Relaxed structures from a DFT study of atomic N adsorbed on fluorinated monoclinic HfO2(-111), with 18.3 F per nm²

They can include metastable forms and reference structures, such as a clean host or a free molecule. Learned potentials proposed many of the starting structures, and made any amorphous part.

A slab (F48Hf36NO48, net moment 1 μB), relaxed in r2SCAN+rVV10 with the first 48 atoms held:
133
Lattice="11.8704 0 0 -4.9449 11.0328 0 0 0 28" pbc="T T F"
F 9.338 1.95 5.002
F 3.736 5.632 5
F -1.868 9.308 5
F 6.496 1.331 5.55
F 0.893 5.012 5.549
F 7.156 8.689 5.55
F 2.478 2.905 5.79
F 8.741 6.584 5.793
F 3.136 10.257 5.793
F -0.059 2.375 5.91
F 6.208 6.051 5.912
F 0.603 9.726 5.913
F 7.902 3.656 6.112
F 2.297 7.333 6.113
F -3.308 11.009 6.113
F 10.588 0.273 6.436
F 4.982 3.952 6.436
F -0.624 7.63 6.437
O 4.238 0.622 6.831
Hf 9.644 2.478 6.787
O -1.368 4.301 6.831
Hf 4.039 6.155 6.787
O 4.898 7.978 6.832
Hf -1.566 9.832 6.787
Hf 6.326 0.195 7.047
Hf 0.721 3.875 7.045
Hf 6.986 7.552 7.046
Hf 3.796 2.488 7.232
Hf -1.809 6.166 7.234
Hf 4.457 9.844 7.234
F 8.348 0.873 7.5
F 2.743 4.551 7.499
F -2.862 8.229 7.502
Hf 0.484 0.349 7.714
Hf 6.749 4.027 7.713
Hf 1.143 7.705 7.713
F 1.806 2.053 7.871
O 5.873 2.157 7.941
F 8.072 5.729 7.873
O 0.267 5.835 7.941
F 2.467 9.407 7.875
O 6.533 9.512 7.942
O -0.677 2.062 8.205
O 5.588 5.74 8.205
O -0.017 9.419 8.206
O 8.494 3.226 8.455
O 2.889 6.904 8.455
O -2.716 10.583 8.455
O 3.805 2.922 9.158
O -1.793 6.601 9.168
O 4.467 10.279 9.179
O 6.588 0.14 9.437
O 1.001 3.882 9.46
O 7.254 7.568 9.488
O 0.22 0.249 9.814
O 6.457 3.941 9.806
O 0.881 7.623 9.819
Hf 5.514 1.965 10.071
Hf -0.111 5.639 10.082
Hf 6.165 9.342 10.109
O 4.221 0.41 10.284
Hf -0.292 2.307 10.279
O -1.383 4.079 10.259
Hf 5.969 5.99 10.282
O 4.865 7.8 10.289
Hf 0.391 9.663 10.312
O 9.651 1.67 10.519
Hf 8.516 3.441 10.527
O 4.011 5.382 10.525
Hf 2.914 7.177 10.53
Hf -2.661 10.821 10.506
O -1.554 9.037 10.57
Hf 8.341 0.139 10.694
Hf 2.743 3.827 10.679
Hf -2.871 7.476 10.717
O 1.769 1.86 10.973
O 8.008 5.517 10.969
O 7.253 1.872 11.142
O 2.406 9.223 11.101
O 1.619 5.587 11.323
O -3.94 9.271 11.326
O 4.426 2.871 11.626
O -1.21 6.488 11.625
O 5.102 10.271 11.676
O 5.971 6.186 12.332
O -0.291 2.457 12.357
O 0.469 10.056 12.427
O 2.705 0.091 12.642
O 8.975 3.775 12.606
O 3.294 7.347 12.622
O 2.376 3.66 12.839
O 8.588 7.258 12.839
F 0.748 7.427 12.872
F 0.292 0.017 12.997
O 3.134 10.936 12.98
Hf 1.522 1.8 13.058
F 6.367 3.76 13.136
Hf 7.729 5.357 13.067
F -0.13 4.855 13.318
F 6.268 8.529 13.308
Hf 2.091 9.024 13.282
F 5.485 1.435 13.531
Hf 4.397 3.347 13.543
Hf -1.241 6.871 13.56
Hf 5.276 10.611 13.641
Hf 1.863 5.63 13.736
O -1.558 8.81 13.702
Hf -3.588 9.194 13.776
Hf 10.381 3.136 13.983
O 3.941 5.216 14.024
Hf 4.893 6.975 13.98
Hf -0.706 10.647 13.988
N 2.44 11.018 14.138
O 9.784 1.303 14.311
F 4.079 9.094 14.342
F 3.233 1.86 14.418
F 9.387 5.492 14.433
F 0.468 2.183 14.697
F 6.64 5.891 14.691
F 2.438 7.325 14.807
F 0.649 9.225 14.794
F 8.07 3.182 15.015
F 0.091 6.52 14.997
F 6.663 10.093 15.046
F -2.57 10.561 15.052
F 1.759 4.532 15.268
F -3.599 8.035 15.279
Hf 6.855 1.683 15.367
F 5.392 3.1 15.427
F 5.155 0.47 15.706
F -1.228 3.772 15.748
F 4.991 7.32 15.844
F 7.499 1.157 17.029

A slab (F48Hf36NO48, net moment 1 μB), relaxed in r2SCAN+rVV10 with the first 48 atoms held:
133
Lattice="11.8704 0 0 -4.9449 11.0328 0 0 0 28" pbc="T T F"
F 9.338 1.95 5.002
F 3.736 5.632 5
F -1.868 9.308 5
F 6.496 1.331 5.55
F 0.893 5.012 5.549
F 7.156 8.689 5.55
F 2.478 2.905 5.79
F 8.741 6.584 5.793
F 3.136 10.257 5.793
F -0.059 2.375 5.91
F 6.208 6.051 5.912
F 0.603 9.726 5.913
F 7.902 3.656 6.112
F 2.297 7.333 6.113
F -3.308 11.009 6.113
F 10.588 0.273 6.436
F 4.982 3.952 6.436
F -0.624 7.63 6.437
O 4.238 0.622 6.831
Hf 9.644 2.478 6.787
O -1.368 4.301 6.831
Hf 4.039 6.155 6.787
O 4.898 7.978 6.832
Hf -1.566 9.832 6.787
Hf 6.326 0.195 7.047
Hf 0.721 3.875 7.045
Hf 6.986 7.552 7.046
Hf 3.796 2.488 7.232
Hf -1.809 6.166 7.234
Hf 4.457 9.844 7.234
F 8.348 0.873 7.5
F 2.743 4.551 7.499
F -2.862 8.229 7.502
Hf 0.484 0.349 7.714
Hf 6.749 4.027 7.713
Hf 1.143 7.705 7.713
F 1.806 2.053 7.871
O 5.873 2.157 7.941
F 8.072 5.729 7.873
O 0.267 5.835 7.941
F 2.467 9.407 7.875
O 6.533 9.512 7.942
O -0.677 2.062 8.205
O 5.588 5.74 8.205
O -0.017 9.419 8.206
O 8.494 3.226 8.455
O 2.889 6.904 8.455
O -2.716 10.583 8.455
O 3.799 2.918 9.159
O -1.795 6.596 9.169
O 4.471 10.278 9.178
O 6.582 0.143 9.432
O 0.998 3.875 9.463
O 7.257 7.569 9.488
O 0.222 0.251 9.813
O 6.459 3.946 9.806
O 0.874 7.613 9.816
Hf 5.51 1.968 10.071
Hf -0.109 5.636 10.08
Hf 6.167 9.344 10.113
O 4.219 0.413 10.292
Hf -0.302 2.302 10.286
O -1.38 4.076 10.267
Hf 5.974 5.994 10.288
O 4.867 7.802 10.28
Hf 0.385 9.658 10.304
O 9.642 1.671 10.509
Hf 8.511 3.45 10.526
O 4.018 5.379 10.528
Hf 2.918 7.17 10.521
Hf -2.662 10.823 10.513
O -1.558 9.038 10.566
Hf 8.335 0.139 10.678
Hf 2.743 3.825 10.686
Hf -2.874 7.476 10.72
O 1.746 1.864 11.004
O 8.01 5.525 10.979
O 7.253 1.876 11.137
O 2.401 9.209 11.069
O 1.625 5.577 11.325
O -3.938 9.273 11.324
O 4.417 2.884 11.614
O -1.205 6.493 11.623
O 5.117 10.289 11.684
O 5.998 6.229 12.339
O -0.347 2.387 12.395
O 0.457 10.02 12.414
O 8.998 3.802 12.588
O 3.323 7.357 12.6
O 2.705 0.094 12.66
O 2.374 3.643 12.854
O 8.603 7.278 12.853
F 0.769 7.401 12.856
O 3.133 10.908 12.901
F 0.289 0.003 12.992
F 6.386 3.772 13.04
Hf 1.52 1.79 13.085
Hf 7.744 5.374 13.091
Hf 2.097 8.995 13.246
F -0.126 4.82 13.308
F 6.27 8.581 13.348
F 5.482 1.426 13.409
Hf 4.432 3.335 13.539
Hf -1.212 6.898 13.549
Hf 5.246 10.7 13.641
Hf 1.873 5.596 13.749
O -1.549 8.825 13.729
Hf -3.573 9.228 13.774
Hf 10.351 3.158 13.993
O 3.959 5.21 14.011
Hf 4.899 6.995 13.974
Hf -0.648 10.67 14.004
N 2.393 10.982 14.031
F 4.085 9.144 14.316
O 9.48 1.373 14.362
F 3.261 1.864 14.434
F -2.436 5.53 14.433
F 0.377 2.072 14.705
F 6.631 5.893 14.698
F 2.48 7.306 14.788
F 0.667 9.196 14.783
F 8.112 3.466 14.959
F 0.138 6.49 14.973
F 6.585 10.22 15.065
F -2.537 10.587 15.062
Hf 7.138 1.742 15.184
F 5.557 3.064 15.32
F 1.763 4.476 15.267
F 8.201 8.111 15.299
F 5.377 0.52 15.604
F -1.191 3.781 15.75
F 4.998 7.363 15.834
F 7.701 1.268 16.883

A slab (F48Hf36NO48, net moment 3 μB), relaxed in r2SCAN+rVV10 with the first 48 atoms held:
133
Lattice="11.8704 0 0 -4.9449 11.0328 0 0 0 28" pbc="T T F"
F 9.34 1.95 5
F 3.74 5.63 5
F -1.87 9.31 5
F 6.5 1.33 5.55
F 0.89 5.01 5.55
F 7.16 8.69 5.55
F 2.48 2.9 5.79
F 8.74 6.58 5.79
F 3.14 10.26 5.79
F -0.06 2.38 5.91
F 6.21 6.05 5.91
F 0.6 9.73 5.91
F 7.9 3.66 6.11
F 2.3 7.33 6.11
F -3.31 11.01 6.11
F 10.59 0.27 6.44
F 4.98 3.95 6.44
F -0.62 7.63 6.44
O 4.24 0.62 6.83
Hf 9.64 2.48 6.79
O -1.37 4.3 6.83
Hf 4.04 6.16 6.79
O 4.9 7.98 6.83
Hf -1.57 9.83 6.79
Hf 6.33 0.2 7.05
Hf 0.72 3.88 7.04
Hf 6.99 7.55 7.05
Hf 3.8 2.49 7.23
Hf -1.81 6.17 7.23
Hf 4.46 9.84 7.23
F 8.35 0.87 7.5
F 2.74 4.55 7.5
F -2.86 8.23 7.5
Hf 0.48 0.35 7.71
Hf 6.75 4.03 7.71
Hf 1.14 7.7 7.71
F 1.81 2.05 7.87
O 5.87 2.16 7.94
F 8.07 5.73 7.87
O 0.27 5.84 7.94
F 2.47 9.41 7.88
O 6.53 9.51 7.94
O -0.68 2.06 8.2
O 5.59 5.74 8.2
O -0.02 9.42 8.21
O 8.49 3.23 8.46
O 2.89 6.9 8.46
O -2.72 10.58 8.46
O 3.811 2.916 9.17
O -1.795 6.592 9.169
O 4.473 10.27 9.171
O 6.6 0.205 9.479
O 0.993 3.881 9.476
O 7.262 7.557 9.477
O 0.208 0.252 9.814
O 6.474 3.931 9.815
O 0.87 7.606 9.814
Hf 5.501 1.974 10.088
Hf -0.103 5.65 10.089
Hf 6.162 9.329 10.088
O 4.209 0.42 10.268
Hf -0.295 2.312 10.294
O -1.397 4.098 10.268
Hf 5.972 5.989 10.298
O 4.871 7.775 10.269
Hf 0.367 9.667 10.297
O 9.629 1.685 10.534
Hf 8.527 3.471 10.516
O 4.026 5.362 10.537
Hf 2.923 7.149 10.515
O -1.58 9.039 10.539
Hf -2.682 10.827 10.513
Hf 8.342 0.132 10.715
Hf 2.736 3.81 10.713
Hf -2.869 7.486 10.717
O 1.758 1.854 10.985
O 8.024 5.529 10.989
O 2.419 9.207 10.988
O 7.242 1.904 11.333
O 1.637 5.581 11.33
O -3.967 9.258 11.333
O 4.429 2.864 11.638
O -1.176 6.539 11.639
O 5.091 10.22 11.638
O -0.268 2.548 12.35
O 6.001 6.229 12.353
O 0.4 9.914 12.353
O 2.65 0.056 12.607
O 8.916 3.727 12.607
O 3.311 7.406 12.607
F 0.171 0.05 12.941
O 2.365 3.622 12.854
F 6.434 3.727 12.94
O -3.242 7.295 12.856
F 0.829 7.409 12.934
O 3.026 10.977 12.857
Hf 1.488 1.761 13.083
Hf 7.754 5.434 13.089
Hf 2.149 9.114 13.087
F 5.492 1.218 13.315
F -0.11 4.888 13.309
F 6.153 8.571 13.313
Hf 4.441 3.284 13.575
Hf -1.16 6.96 13.575
Hf 5.104 10.64 13.575
Hf 7.517 1.899 13.765
Hf 1.912 5.576 13.766
Hf -3.691 9.253 13.758
O -1.603 8.832 13.937
O 9.606 1.475 13.971
Hf -1.412 3.299 14.034
O 4.003 5.153 13.967
Hf 4.853 6.978 14.036
Hf -0.752 10.656 14.035
F 3.245 1.83 14.38
F -2.354 5.506 14.38
F 3.909 9.185 14.379
F 0.336 2.123 14.69
F 6.6 5.8 14.694
F 0.991 9.471 14.693
F 8.312 3.388 14.908
F 2.712 7.064 14.908
F -2.885 10.727 14.913
F 5.771 2.864 15.014
F 0.186 6.526 15.002
F 6.434 10.219 15.013
F 8.014 8.104 15.248
F 7.351 0.75 15.255
F 1.757 4.423 15.253
F 4.516 0.155 15.816
F -1.095 3.829 15.816
F 5.17 7.508 15.818
N -1.302 8.283 16.934
